Relaxed surfaces of CaPtOs3Sb12 (R-3)

Miller indices refer to the conventional cell with roughly a = 13.2 Å, c = 8.1 Å. A slab's termination, or an adsorbate's site, needn't be the most stable one. Unless it was free, the lattice is the bulk crystal's, which may come from another functional.

A (02-21) slab (3 Ca, 9 Os, 3 Pt and 36 Sb atoms), relaxed in r2SCAN with the first 17 atoms held:
51
Lattice="9.3793 0 0 -0.0296 9.3793 0 0 0 27.6873" pbc="T T F"
Sb 3.223 0.03 12.2
Sb 4.709 6.121 12.235
Sb 6.184 9.369 12.236
Sb 4.69 3.213 12.283
Os 2.345 2.337 13.108
Os 7.035 2.337 13.108
Pt 2.33 7.027 13.108
Os 7.02 7.027 13.108
Sb 0 1.462 13.934
Sb 1.466 4.645 14.017
Sb 7.855 4.685 13.981
Sb 9.33 7.933 13.982
Sb 3.228 1.505 15.448
Sb 6.136 1.456 15.419
Ca 4.69 4.675 15.453
Sb 6.152 7.845 15.459
Sb 3.244 7.893 15.488
Sb 1.525 4.691 7.616
Sb 7.84 4.716 7.577
Sb 9.361 1.401 7.766
Sb 9.328 7.969 7.834
Os 2.238 2.393 8.53
Os 2.232 6.992 8.529
Os 7.063 6.965 8.524
Pt 7.074 2.387 8.579
Sb 3.195 0.003 9.166
Sb 4.645 6.134 9.2
Sb 6.108 9.343 9.211
Sb 4.63 3.251 9.251
Ca 0.096 0.09 10.85
Sb 1.482 3.208 10.801
Sb 1.417 6.152 10.761
Sb 7.884 6.204 10.789
Sb 7.95 3.273 10.853
Sb 0.03 1.442 16.886
Sb 7.93 4.698 16.942
Sb -0.009 7.864 16.924
Sb 1.497 4.679 17.001
Pt 7.036 2.31 17.762
Os 2.301 2.292 17.91
Os 7.043 7.026 17.853
Os 2.344 7.058 17.868
Sb 4.702 6.071 18.383
Sb 3.345 -0.001 18.504
Sb 4.666 3.327 18.517
Sb 6.194 9.343 18.933
Ca 0.083 9.323 19.631
Sb 8.003 6.008 20.097
Sb 1.322 3.237 20.181
Sb 7.728 3.064 20.259
Sb 1.531 6.196 20.278

A (02-21) slab (3 Ca, 9 Os, 3 Pt and 36 Sb atoms), relaxed in r2SCAN with the first 22 atoms held:
51
Lattice="9.3793 0 0 -0.0296 9.3793 0 0 0 29.06" pbc="T T F"
Ca 0 0 12.205
Sb 1.462 3.17 12.21
Sb 7.933 3.219 12.239
Sb 1.416 6.161 12.171
Sb 7.888 6.209 12.2
Sb 3.223 0.03 13.641
Sb 4.69 3.213 13.724
Sb 4.709 6.121 13.676
Sb 6.184 9.369 13.677
Os 2.345 2.337 14.55
Os 7.035 2.337 14.55
Pt 2.33 7.027 14.55
Os 7.02 7.027 14.55
Sb 0 1.462 15.375
Sb 7.855 4.685 15.423
Sb 9.33 7.933 15.424
Sb 1.466 4.645 15.459
Sb 3.228 1.505 16.889
Sb 6.136 1.456 16.86
Ca 4.69 4.675 16.895
Sb 6.152 7.845 16.9
Sb 3.244 7.893 16.929
Sb 3.09 7.891 7.389
Sb 5.973 8.342 7.649
Sb 3.881 1.299 7.749
Ca 4.637 5.081 8.009
Sb 7.807 4.681 8.82
Sb 0.008 1.356 9.104
Sb 1.371 4.633 9.097
Sb 9.308 7.97 9.276
Os 2.377 2.34 9.776
Os 2.277 6.979 9.809
Os 6.955 7.032 9.805
Pt 7.061 2.374 9.951
Sb 4.661 3.258 10.733
Sb 3.13 9.345 10.696
Sb 6.082 9.374 10.703
Sb 4.641 6.207 10.773
Sb 0.015 8.15 18.276
Sb 7.945 4.759 18.43
Sb 0.074 1.592 18.46
Sb 1.514 4.726 18.467
Os 2.481 2.381 19.124
Pt 6.993 2.387 19.112
Os 2.257 7.13 19.304
Os 7.152 7.143 19.3
Sb 4.72 6.211 19.94
Sb 3.255 0.075 20.035
Sb 4.715 3.397 19.954
Sb 6.194 0.054 20.104
Sb 0.018 6.832 20.823

A (10-11) slab (2 Ca, 6 Os, 2 Pt and 24 Sb atoms), relaxed in r2SCAN with the first 12 atoms held:
34
Lattice="8.1142 0 0 -2.6933 7.6542 0 0 0 27.2664" pbc="T T F"
Sb 7.076 0.711 12.009
Pt 1.364 1.926 12.034
Os 4.074 5.753 12.034
Sb 3.766 3.14 12.059
Sb 0.018 3.999 13.1
Sb 1.743 6.34 13.114
Sb 5.402 1.957 14.153
Sb 5.402 5.836 14.309
Sb 1.712 0.621 14.363
Os 4.074 0.024 15.355
Os -1.33 3.851 15.355
Ca 2.728 3.851 15.355
Sb 2.7 2.017 7.579
Sb 4.422 4.457 7.567
Sb 0.007 5.748 7.62
Os -1.376 3.983 8.781
Os 1.202 7.639 8.781
Ca -2.602 7.518 9.051
Sb 1.026 3.224 9.669
Sb 2.754 5.645 9.715
Sb 5.449 1.89 9.782
Sb -1.706 5.129 11.007
Sb 0.032 7.508 11.012
Sb 3.737 7.161 16.3
Sb 0.031 1.873 16.382
Sb 0.09 5.718 16.627
Sb 3.764 1.295 17.682
Sb 5.487 3.623 17.656
Pt 4.132 5.748 18.411
Os 1.336 1.882 18.544
Sb 1.894 4.386 18.503
Sb -1.681 6.996 18.64
Sb 5.486 0.015 19.683
Sb 7.167 2.37 19.759

A (11-20) slab (2 Ca, 6 Os, 2 Pt and 24 Sb atoms), relaxed in r2SCAN with the first 13 atoms held:
34
Lattice="8.1142 0 0 2.7276 7.6783 0 0 0 27.28" pbc="T T F"
Pt 4.057 0 11.89
Os 1.364 3.839 11.89
Ca 5.421 3.839 11.89
Sb 8.096 1.849 12.925
Sb 4.382 7.048 12.928
Sb 8.131 5.716 13.148
Sb 2.746 3.749 14.132
Sb 4.405 1.36 14.186
Os 6.768 1.92 15.2
Sb 6.405 4.53 15.167
Os 4.074 5.759 15.2
Sb 9.857 6.988 15.234
Sb 1.016 2.479 16.215
Sb 9.923 5.275 7.524
Sb 8.257 7.653 7.502
Sb 0.922 0.647 8.613
Os 6.79 1.908 8.76
Sb 4.646 3.294 8.78
Os 4.069 5.788 8.753
Sb 6.51 6.38 9.506
Sb 8.173 3.993 9.574
Sb 2.743 1.985 10.562
Sb 6.449 0.593 10.882
Sb 2.715 5.827 10.882
Sb 2.7 0.088 16.231
Sb 8.152 5.844 17.399
Sb 5.472 2.009 17.548
Sb 3.826 4.481 17.523
Ca 2.855 7.666 18.157
Pt 1.379 3.789 18.413
Os 3.845 0.03 18.495
Sb 2.714 1.941 19.673
Sb 7.232 3.131 19.673
Sb 5.533 5.591 19.659

A (13-41) slab (4 Ca, 12 Os, 4 Pt and 48 Sb atoms), relaxed in r2SCAN with the first 23 atoms held:
68
Lattice="9.3793 0 0 4.6304 14.844 0 0 0 27.0949" pbc="T T F"
Sb 4.709 0.558 11.384
Sb 6.154 10.492 11.499
Sb 12.543 10.539 11.526
Sb 9.35 5.53 11.606
Pt 2.33 0.019 12.521
Os 7.02 0.019 12.521
Sb 9.32 9.352 13.436
Sb 6.127 4.343 13.516
Sb 3.136 4.39 13.543
Sb 4.581 14.323 13.659
Sb 6.076 7.942 13.904
Ca 9.35 2.991 14.003
Sb 3.168 7.93 13.959
Os 6.975 10.413 14.003
Os 11.665 10.413 14.003
Sb 10.782 12.896 14.046
Sb 7.874 12.884 14.101
Sb 9.369 6.503 14.347
Sb 3.194 1.64 14.489
Sb 6.184 1.593 14.463
Sb 4.63 11.475 14.569
Os 2.3 5.964 15.484
Pt 6.99 5.964 15.484
Sb 10.994 7.53 7.42
Sb 8.028 7.308 7.627
Sb 4.628 12.295 7.638
Sb 10.7 10.877 8.025
Sb 1.417 0.959 8.15
Sb 7.903 0.95 8.157
Sb 7.904 10.923 8.221
Os 6.938 13.327 8.221
Os 11.692 13.297 8.229
Sb 4.65 9.418 8.278
Sb 7.886 4.53 8.505
Sb 1.449 4.639 8.48
Ca 4.659 6.159 8.544
Sb 9.316 14.153 8.667
Os 6.961 8.864 9.481
Pt 11.69 8.932 9.612
Sb 9.298 8.341 10.65
Sb 6.079 13.252 10.601
Sb 12.513 13.304 10.62
Sb 4.664 3.392 10.654
Sb 1.415 1.992 10.893
Sb 7.893 1.957 10.94
Os 2.337 4.469 10.957
Os 6.994 4.45 10.992
Sb 6.152 6.96 11.133
Sb 3.191 6.959 11.184
Ca 9.471 11.773 11.179
Sb 10.722 10.144 16.45
Sb 9.339 0.441 16.546
Sb 7.8 10.236 16.506
Sb 4.611 5.488 16.75
Ca 4.522 9.02 16.695
Sb 1.365 3.932 16.796
Os 2.327 1.562 16.858
Os 6.969 1.579 16.861
Sb 7.835 13.921 16.906
Sb 10.688 13.988 16.854
Sb 7.967 3.958 16.969
Sb 4.646 2.599 17.433
Sb 4.638 12.353 17.417
Sb 7.79 7.42 17.616
Sb 10.778 7.431 17.557
Pt 11.521 11.91 18.148
Os 7.093 11.907 18.257
Sb 9.32 11.794 19.423

A (13-41) slab (4 Ca, 12 Os, 4 Pt and 48 Sb atoms), relaxed in r2SCAN with the first 23 atoms held:
68
Lattice="9.3793 0 0 4.6304 14.844 0 0 0 27.0949" pbc="T T F"
Sb 4.709 0.558 11.384
Sb 6.154 10.492 11.499
Sb 12.543 10.539 11.526
Sb 9.35 5.53 11.606
Pt 2.33 0.019 12.521
Os 7.02 0.019 12.521
Sb 9.32 9.352 13.436
Sb 6.127 4.343 13.516
Sb 3.136 4.39 13.543
Sb 4.581 14.323 13.659
Sb 6.076 7.942 13.904
Ca 9.35 2.991 14.003
Sb 3.168 7.93 13.959
Os 6.975 10.413 14.003
Os 11.665 10.413 14.003
Sb 10.782 12.896 14.046
Sb 7.874 12.884 14.101
Sb 9.369 6.503 14.347
Sb 3.194 1.64 14.489
Sb 6.184 1.593 14.463
Sb 4.63 11.475 14.569
Os 2.3 5.964 15.484
Pt 6.99 5.964 15.484
Sb 10.921 7.475 7.449
Sb 7.958 7.346 7.551
Sb 4.634 12.293 7.634
Sb 10.715 10.912 8.086
Sb 1.436 0.971 8.169
Sb 7.933 0.971 8.186
Sb 7.912 10.934 8.249
Os 6.943 13.333 8.223
Os 11.698 13.326 8.213
Sb 4.661 9.424 8.253
Sb 7.892 4.546 8.508
Sb 1.445 4.622 8.485
Ca 4.672 6.233 8.506
Sb 9.32 14.168 8.672
Os 6.972 8.875 9.501
Pt 11.692 8.92 9.597
Sb 4.664 3.408 10.639
Sb 9.298 8.337 10.647
Sb 6.072 13.253 10.601
Sb 12.507 13.304 10.616
Sb 1.42 1.995 10.908
Sb 7.895 1.964 10.961
Os 6.995 4.447 10.992
Os 2.339 4.464 10.968
Sb 6.156 6.96 11.13
Sb 3.192 6.957 11.178
Ca 9.424 11.781 11.23
Sb 9.339 0.455 16.549
Sb 10.724 10.14 16.451
Sb 7.791 10.223 16.508
Ca 4.526 8.964 16.712
Sb 1.369 3.937 16.809
Sb 4.611 5.53 16.786
Os 2.334 1.567 16.855
Os 6.962 1.586 16.859
Sb 7.823 13.924 16.923
Sb 10.692 13.997 16.86
Sb 7.961 3.959 16.974
Sb 4.645 2.616 17.427
Sb 4.633 12.382 17.395
Sb 7.802 7.413 17.615
Sb 10.788 7.424 17.562
Pt 11.526 11.909 18.148
Os 7.07 11.888 18.256
Sb 9.303 11.791 19.392
